Relaxed structures from a DFT study of interstitial Cl at the Cd core of the 30° Shockley partial in CdTe (F-43m)

They can include metastable forms and reference structures, such as a clean host or a free molecule. Learned potentials proposed many of the starting structures, and made any amorphous part.

The host alone in the perfect supercell (288 Cd and 288 Te atoms), relaxed in r2SCAN:
576
Lattice="24.0947 -22.7167 0 24.0947 22.7167 0 0 0 18.5481" pbc="T T T"
Te 24.095 -19.877 0
Cd 26.772 -18.931 0
Te 18.74 -16.091 0
Te 26.772 -16.091 0
Cd 21.418 -15.144 0
Cd 29.449 -15.144 0
Te 13.386 -12.305 0
Te 21.418 -12.305 0
Te 29.449 -12.305 0
Cd 16.063 -11.358 0
Cd 24.095 -11.358 0
Cd 32.126 -11.358 0
Te 16.063 -8.519 0
Te 24.095 -8.519 0
Te 32.126 -8.519 0
Cd 10.709 -7.572 0
Cd 18.74 -7.572 0
Cd 26.772 -7.572 0
Cd 34.803 -7.572 0
Te 10.709 -4.733 0
Te 18.74 -4.733 0
Te 26.772 -4.733 0
Te 34.803 -4.733 0
Te 42.835 -4.733 0
Cd 5.354 -3.786 0
Cd 13.386 -3.786 0
Cd 21.418 -3.786 0
Cd 29.449 -3.786 0
Cd 37.481 -3.786 0
Te 5.354 -0.947 0
Te 13.386 -0.946 0
Te 21.418 -0.947 0
Te 29.449 -0.946 0
Te 37.481 -0.946 0
Te 45.512 -0.947 0
Cd 0 0 0
Cd 8.032 0 0
Cd 16.063 0 0
Cd 24.095 0 0
Cd 32.126 0 0
Cd 40.158 0 0
Te 8.032 2.84 0
Te 16.063 2.84 0
Te 24.095 2.84 0
Te 32.126 2.84 0
Te 40.158 2.84 0
Cd 10.709 3.786 0
Cd 18.74 3.786 0
Cd 26.772 3.786 0
Cd 34.803 3.786 0
Cd 42.835 3.786 0
Te 10.709 6.626 0
Te 18.74 6.626 0
Te 26.772 6.626 0
Te 34.803 6.626 0
Cd 13.386 7.572 0
Cd 21.418 7.572 0
Cd 29.449 7.572 0
Cd 37.481 7.572 0
Te 13.386 10.412 0
Te 21.418 10.412 0
Te 29.449 10.412 0
Cd 16.063 11.358 0
Cd 24.095 11.358 0
Cd 32.126 11.358 0
Te 16.063 14.198 0
Te 24.095 14.198 0
Te 32.126 14.198 0
Cd 18.74 15.144 0
Cd 26.772 15.144 0
Te 26.772 17.984 0
Cd 21.418 18.931 0
Cd 22.756 -18.931 2.318
Te 22.756 -16.091 2.318
Te 30.788 -16.091 2.318
Cd 17.402 -15.144 2.318
Cd 25.433 -15.144 2.318
Te 17.402 -12.305 2.318
Te 25.433 -12.305 2.318
Te 33.465 -12.305 2.318
Cd 12.047 -11.358 2.318
Cd 20.079 -11.358 2.318
Cd 28.11 -11.358 2.318
Te 12.047 -8.519 2.318
Te 20.079 -8.519 2.318
Te 28.11 -8.519 2.318
Te 36.142 -8.519 2.318
Cd 14.725 -7.572 2.318
Cd 22.756 -7.572 2.318
Cd 30.788 -7.572 2.318
Cd 38.819 -7.572 2.318
Te 6.693 -4.733 2.318
Te 14.724 -4.733 2.318
Te 22.756 -4.733 2.318
Te 30.788 -4.733 2.318
Te 38.819 -4.733 2.318
Cd 9.37 -3.786 2.318
Cd 17.402 -3.786 2.318
Cd 25.433 -3.786 2.318
Cd 33.465 -3.786 2.318
Cd 41.496 -3.786 2.318
Te 1.339 -0.947 2.318
Te 9.37 -0.946 2.318
Te 17.402 -0.947 2.318
Te 25.433 -0.946 2.318
Te 33.465 -0.946 2.318
Te 41.496 -0.946 2.318
Cd 4.016 0 2.318
Cd 12.047 0 2.318
Cd 20.079 0 2.318
Cd 28.11 0 2.318
Cd 36.142 0 2.318
Cd 44.174 0 2.318
Te 4.016 2.84 2.318
Te 12.047 2.84 2.318
Te 20.079 2.84 2.318
Te 28.11 2.84 2.318
Te 36.142 2.84 2.318
Te 44.174 2.84 2.318
Cd 6.693 3.786 2.318
Cd 14.725 3.786 2.318
Cd 22.756 3.786 2.318
Cd 30.788 3.786 2.318
Cd 38.819 3.786 2.318
Te 14.725 6.626 2.318
Te 22.756 6.626 2.318
Te 30.788 6.626 2.318
Te 38.819 6.626 2.318
Cd 9.37 7.572 2.318
Cd 17.402 7.572 2.318
Cd 25.433 7.572 2.318
Cd 33.465 7.572 2.318
Te 17.402 10.412 2.318
Te 25.433 10.412 2.318
Te 33.465 10.412 2.318
Cd 12.047 11.358 2.318
Cd 20.079 11.358 2.318
Cd 28.11 11.358 2.318
Te 20.079 14.198 2.318
Te 28.11 14.198 2.318
Cd 22.756 15.144 2.318
Cd 30.788 15.144 2.318
Te 22.756 17.984 2.318
Cd 25.433 18.931 2.318
Te 24.095 -19.877 4.637
Cd 26.772 -18.931 4.637
Te 18.74 -16.091 4.637
Te 26.772 -16.091 4.637
Cd 21.418 -15.144 4.637
Cd 29.449 -15.144 4.637
Te 13.386 -12.305 4.637
Te 21.418 -12.305 4.637
Te 29.449 -12.305 4.637
Cd 16.063 -11.358 4.637
Cd 24.095 -11.358 4.637
Cd 32.126 -11.358 4.637
Te 16.063 -8.519 4.637
Te 24.095 -8.519 4.637
Te 32.126 -8.519 4.637
Cd 10.709 -7.572 4.637
Cd 18.74 -7.572 4.637
Cd 26.772 -7.572 4.637
Cd 34.803 -7.572 4.637
Te 10.709 -4.733 4.637
Te 18.74 -4.733 4.637
Te 26.772 -4.733 4.637
Te 34.803 -4.733 4.637
Te 42.835 -4.733 4.637
Cd 5.354 -3.786 4.637
Cd 13.386 -3.786 4.637
Cd 21.418 -3.786 4.637
Cd 29.449 -3.786 4.637
Cd 37.481 -3.786 4.637
Te 5.354 -0.947 4.637
Te 13.386 -0.946 4.637
Te 21.418 -0.947 4.637
Te 29.449 -0.946 4.637
Te 37.481 -0.946 4.637
Te 45.512 -0.947 4.637
Cd 0 0 4.637
Cd 8.032 0 4.637
Cd 16.063 0 4.637
Cd 24.095 0 4.637
Cd 32.126 0 4.637
Cd 40.158 0 4.637
Te 8.032 2.84 4.637
Te 16.063 2.84 4.637
Te 24.095 2.84 4.637
Te 32.126 2.84 4.637
Te 40.158 2.84 4.637
Cd 10.709 3.786 4.637
Cd 18.74 3.786 4.637
Cd 26.772 3.786 4.637
Cd 34.803 3.786 4.637
Cd 42.835 3.786 4.637
Te 10.709 6.626 4.637
Te 18.74 6.626 4.637
Te 26.772 6.626 4.637
Te 34.803 6.626 4.637
Cd 13.386 7.572 4.637
Cd 21.418 7.572 4.637
Cd 29.449 7.572 4.637
Cd 37.481 7.572 4.637
Te 13.386 10.412 4.637
Te 21.418 10.412 4.637
Te 29.449 10.412 4.637
Cd 16.063 11.358 4.637
Cd 24.095 11.358 4.637
Cd 32.126 11.358 4.637
Te 16.063 14.198 4.637
Te 24.095 14.198 4.637
Te 32.126 14.198 4.637
Cd 18.74 15.144 4.637
Cd 26.772 15.144 4.637
Te 26.772 17.984 4.637
Cd 21.418 18.931 4.637
Cd 22.756 -18.931 6.955
Te 22.756 -16.091 6.955
Te 30.788 -16.091 6.955
Cd 17.402 -15.144 6.955
Cd 25.433 -15.144 6.955
Te 17.402 -12.305 6.955
Te 25.433 -12.305 6.955
Te 33.465 -12.305 6.955
Cd 12.047 -11.358 6.955
Cd 20.079 -11.358 6.955
Cd 28.11 -11.358 6.955
Te 12.047 -8.519 6.955
Te 20.079 -8.519 6.955
Te 28.11 -8.519 6.955
Te 36.142 -8.519 6.955
Cd 14.725 -7.572 6.955
Cd 22.756 -7.572 6.955
Cd 30.788 -7.572 6.955
Cd 38.819 -7.572 6.955
Te 6.693 -4.733 6.955
Te 14.724 -4.733 6.955
Te 22.756 -4.733 6.955
Te 30.788 -4.733 6.955
Te 38.819 -4.733 6.955
Cd 9.37 -3.786 6.955
Cd 17.402 -3.786 6.955
Cd 25.433 -3.786 6.955
Cd 33.465 -3.786 6.955
Cd 41.496 -3.786 6.955
Te 1.339 -0.947 6.955
Te 9.37 -0.946 6.955
Te 17.402 -0.947 6.955
Te 25.433 -0.946 6.955
Te 33.465 -0.946 6.955
Te 41.496 -0.946 6.955
Cd 4.016 0 6.955
Cd 12.047 0 6.955
Cd 20.079 0 6.955
Cd 28.11 0 6.955
Cd 36.142 0 6.955
Cd 44.174 0 6.955
Te 4.016 2.84 6.955
Te 12.047 2.84 6.955
Te 20.079 2.84 6.955
Te 28.11 2.84 6.955
Te 36.142 2.84 6.955
Te 44.174 2.84 6.955
Cd 6.693 3.786 6.955
Cd 14.725 3.786 6.955
Cd 22.756 3.786 6.955
Cd 30.788 3.786 6.955
Cd 38.819 3.786 6.955
Te 14.725 6.626 6.955
Te 22.756 6.626 6.955
Te 30.788 6.626 6.955
Te 38.819 6.626 6.955
Cd 9.37 7.572 6.955
Cd 17.402 7.572 6.955
Cd 25.433 7.572 6.955
Cd 33.465 7.572 6.955
Te 17.402 10.412 6.955
Te 25.433 10.412 6.955
Te 33.465 10.412 6.955
Cd 12.047 11.358 6.955
Cd 20.079 11.358 6.955
Cd 28.11 11.358 6.955
Te 20.079 14.198 6.955
Te 28.11 14.198 6.955
Cd 22.756 15.144 6.955
Cd 30.788 15.144 6.955
Te 22.756 17.984 6.955
Cd 25.433 18.931 6.955
Te 24.095 -19.877 9.274
Cd 26.772 -18.931 9.274
Te 18.74 -16.091 9.274
Te 26.772 -16.091 9.274
Cd 21.418 -15.144 9.274
Cd 29.449 -15.144 9.274
Te 13.386 -12.305 9.274
Te 21.418 -12.305 9.274
Te 29.449 -12.305 9.274
Cd 16.063 -11.358 9.274
Cd 24.095 -11.358 9.274
Cd 32.126 -11.358 9.274
Te 16.063 -8.519 9.274
Te 24.095 -8.519 9.274
Te 32.126 -8.519 9.274
Cd 10.709 -7.572 9.274
Cd 18.74 -7.572 9.274
Cd 26.772 -7.572 9.274
Cd 34.803 -7.572 9.274
Te 10.709 -4.733 9.274
Te 18.74 -4.733 9.274
Te 26.772 -4.733 9.274
Te 34.803 -4.733 9.274
Te 42.835 -4.733 9.274
Cd 5.354 -3.786 9.274
Cd 13.386 -3.786 9.274
Cd 21.418 -3.786 9.274
Cd 29.449 -3.786 9.274
Cd 37.481 -3.786 9.274
Te 5.354 -0.947 9.274
Te 13.386 -0.946 9.274
Te 21.418 -0.947 9.274
Te 29.449 -0.946 9.274
Te 37.481 -0.946 9.274
Te 45.512 -0.947 9.274
Cd 0 0 9.274
Cd 8.032 0 9.274
Cd 16.063 0 9.274
Cd 24.095 0 9.274
Cd 32.126 0 9.274
Cd 40.158 0 9.274
Te 8.032 2.84 9.274
Te 16.063 2.84 9.274
Te 24.095 2.84 9.274
Te 32.126 2.84 9.274
Te 40.158 2.84 9.274
Cd 10.709 3.786 9.274
Cd 18.74 3.786 9.274
Cd 26.772 3.786 9.274
Cd 34.803 3.786 9.274
Cd 42.835 3.786 9.274
Te 10.709 6.626 9.274
Te 18.74 6.626 9.274
Te 26.772 6.626 9.274
Te 34.803 6.626 9.274
Cd 13.386 7.572 9.274
Cd 21.418 7.572 9.274
Cd 29.449 7.572 9.274
Cd 37.481 7.572 9.274
Te 13.386 10.412 9.274
Te 21.418 10.412 9.274
Te 29.449 10.412 9.274
Cd 16.063 11.358 9.274
Cd 24.095 11.358 9.274
Cd 32.126 11.358 9.274
Te 16.063 14.198 9.274
Te 24.095 14.198 9.274
Te 32.126 14.198 9.274
Cd 18.74 15.144 9.274
Cd 26.772 15.144 9.274
Te 26.772 17.984 9.274
Cd 21.418 18.931 9.274
Cd 22.756 -18.931 11.593
Te 22.756 -16.091 11.593
Te 30.788 -16.091 11.593
Cd 17.402 -15.144 11.593
Cd 25.433 -15.144 11.593
Te 17.402 -12.305 11.593
Te 25.433 -12.305 11.593
Te 33.465 -12.305 11.593
Cd 12.047 -11.358 11.593
Cd 20.079 -11.358 11.593
Cd 28.11 -11.358 11.593
Te 12.047 -8.519 11.593
Te 20.079 -8.519 11.593
Te 28.11 -8.519 11.593
Te 36.142 -8.519 11.593
Cd 14.725 -7.572 11.593
Cd 22.756 -7.572 11.593
Cd 30.788 -7.572 11.593
Cd 38.819 -7.572 11.593
Te 6.693 -4.733 11.593
Te 14.724 -4.733 11.593
Te 22.756 -4.733 11.593
Te 30.788 -4.733 11.593
Te 38.819 -4.733 11.593
Cd 9.37 -3.786 11.593
Cd 17.402 -3.786 11.593
Cd 25.433 -3.786 11.593
Cd 33.465 -3.786 11.593
Cd 41.496 -3.786 11.593
Te 1.339 -0.947 11.593
Te 9.37 -0.946 11.593
Te 17.402 -0.947 11.593
Te 25.433 -0.946 11.593
Te 33.465 -0.946 11.593
Te 41.496 -0.946 11.593
Cd 4.016 0 11.593
Cd 12.047 0 11.593
Cd 20.079 0 11.593
Cd 28.11 0 11.593
Cd 36.142 0 11.593
Cd 44.174 0 11.593
Te 4.016 2.84 11.593
Te 12.047 2.84 11.593
Te 20.079 2.84 11.593
Te 28.11 2.84 11.593
Te 36.142 2.84 11.593
Te 44.174 2.84 11.593
Cd 6.693 3.786 11.593
Cd 14.725 3.786 11.593
Cd 22.756 3.786 11.593
Cd 30.788 3.786 11.593
Cd 38.819 3.786 11.593
Te 14.725 6.626 11.593
Te 22.756 6.626 11.593
Te 30.788 6.626 11.593
Te 38.819 6.626 11.593
Cd 9.37 7.572 11.593
Cd 17.402 7.572 11.593
Cd 25.433 7.572 11.593
Cd 33.465 7.572 11.593
Te 17.402 10.412 11.593
Te 25.433 10.412 11.593
Te 33.465 10.412 11.593
Cd 12.047 11.358 11.593
Cd 20.079 11.358 11.593
Cd 28.11 11.358 11.593
Te 20.079 14.198 11.593
Te 28.11 14.198 11.593
Cd 22.756 15.144 11.593
Cd 30.788 15.144 11.593
Te 22.756 17.984 11.593
Cd 25.433 18.931 11.593
Te 24.095 -19.877 13.911
Cd 26.772 -18.931 13.911
Te 18.74 -16.091 13.911
Te 26.772 -16.091 13.911
Cd 21.418 -15.144 13.911
Cd 29.449 -15.144 13.911
Te 13.386 -12.305 13.911
Te 21.418 -12.305 13.911
Te 29.449 -12.305 13.911
Cd 16.063 -11.358 13.911
Cd 24.095 -11.358 13.911
Cd 32.126 -11.358 13.911
Te 16.063 -8.519 13.911
Te 24.095 -8.519 13.911
Te 32.126 -8.519 13.911
Cd 10.709 -7.572 13.911
Cd 18.74 -7.572 13.911
Cd 26.772 -7.572 13.911
Cd 34.803 -7.572 13.911
Te 10.709 -4.733 13.911
Te 18.74 -4.733 13.911
Te 26.772 -4.733 13.911
Te 34.803 -4.733 13.911
Te 42.835 -4.733 13.911
Cd 5.354 -3.786 13.911
Cd 13.386 -3.786 13.911
Cd 21.418 -3.786 13.911
Cd 29.449 -3.786 13.911
Cd 37.481 -3.786 13.911
Te 5.354 -0.947 13.911
Te 13.386 -0.946 13.911
Te 21.418 -0.947 13.911
Te 29.449 -0.946 13.911
Te 37.481 -0.946 13.911
Te 45.512 -0.947 13.911
Cd 0 0 13.911
Cd 8.032 0 13.911
Cd 16.063 0 13.911
Cd 24.095 0 13.911
Cd 32.126 0 13.911
Cd 40.158 0 13.911
Te 8.032 2.84 13.911
Te 16.063 2.84 13.911
Te 24.095 2.84 13.911
Te 32.126 2.84 13.911
Te 40.158 2.84 13.911
Cd 10.709 3.786 13.911
Cd 18.74 3.786 13.911
Cd 26.772 3.786 13.911
Cd 34.803 3.786 13.911
Cd 42.835 3.786 13.911
Te 10.709 6.626 13.911
Te 18.74 6.626 13.911
Te 26.772 6.626 13.911
Te 34.803 6.626 13.911
Cd 13.386 7.572 13.911
Cd 21.418 7.572 13.911
Cd 29.449 7.572 13.911
Cd 37.481 7.572 13.911
Te 13.386 10.412 13.911
Te 21.418 10.412 13.911
Te 29.449 10.412 13.911
Cd 16.063 11.358 13.911
Cd 24.095 11.358 13.911
Cd 32.126 11.358 13.911
Te 16.063 14.198 13.911
Te 24.095 14.198 13.911
Te 32.126 14.198 13.911
Cd 18.74 15.144 13.911
Cd 26.772 15.144 13.911
Te 26.772 17.984 13.911
Cd 21.418 18.931 13.911
Cd 22.756 -18.931 16.23
Te 22.756 -16.091 16.23
Te 30.788 -16.091 16.23
Cd 17.402 -15.144 16.23
Cd 25.433 -15.144 16.23
Te 17.402 -12.305 16.23
Te 25.433 -12.305 16.23
Te 33.465 -12.305 16.23
Cd 12.047 -11.358 16.23
Cd 20.079 -11.358 16.23
Cd 28.11 -11.358 16.23
Te 12.047 -8.519 16.23
Te 20.079 -8.519 16.23
Te 28.11 -8.519 16.23
Te 36.142 -8.519 16.23
Cd 14.725 -7.572 16.23
Cd 22.756 -7.572 16.23
Cd 30.788 -7.572 16.23
Cd 38.819 -7.572 16.23
Te 6.693 -4.733 16.23
Te 14.724 -4.733 16.23
Te 22.756 -4.733 16.23
Te 30.788 -4.733 16.23
Te 38.819 -4.733 16.23
Cd 9.37 -3.786 16.23
Cd 17.402 -3.786 16.23
Cd 25.433 -3.786 16.23
Cd 33.465 -3.786 16.23
Cd 41.496 -3.786 16.23
Te 1.339 -0.947 16.23
Te 9.37 -0.946 16.23
Te 17.402 -0.947 16.23
Te 25.433 -0.946 16.23
Te 33.465 -0.946 16.23
Te 41.496 -0.946 16.23
Cd 4.016 0 16.23
Cd 12.047 0 16.23
Cd 20.079 0 16.23
Cd 28.11 0 16.23
Cd 36.142 0 16.23
Cd 44.174 0 16.23
Te 4.016 2.84 16.23
Te 12.047 2.84 16.23
Te 20.079 2.84 16.23
Te 28.11 2.84 16.23
Te 36.142 2.84 16.23
Te 44.174 2.84 16.23
Cd 6.693 3.786 16.23
Cd 14.725 3.786 16.23
Cd 22.756 3.786 16.23
Cd 30.788 3.786 16.23
Cd 38.819 3.786 16.23
Te 14.725 6.626 16.23
Te 22.756 6.626 16.23
Te 30.788 6.626 16.23
Te 38.819 6.626 16.23
Cd 9.37 7.572 16.23
Cd 17.402 7.572 16.23
Cd 25.433 7.572 16.23
Cd 33.465 7.572 16.23
Te 17.402 10.412 16.23
Te 25.433 10.412 16.23
Te 33.465 10.412 16.23
Cd 12.047 11.358 16.23
Cd 20.079 11.358 16.23
Cd 28.11 11.358 16.23
Te 20.079 14.198 16.23
Te 28.11 14.198 16.23
Cd 22.756 15.144 16.23
Cd 30.788 15.144 16.23
Te 22.756 17.984 16.23
Cd 25.433 18.931 16.23
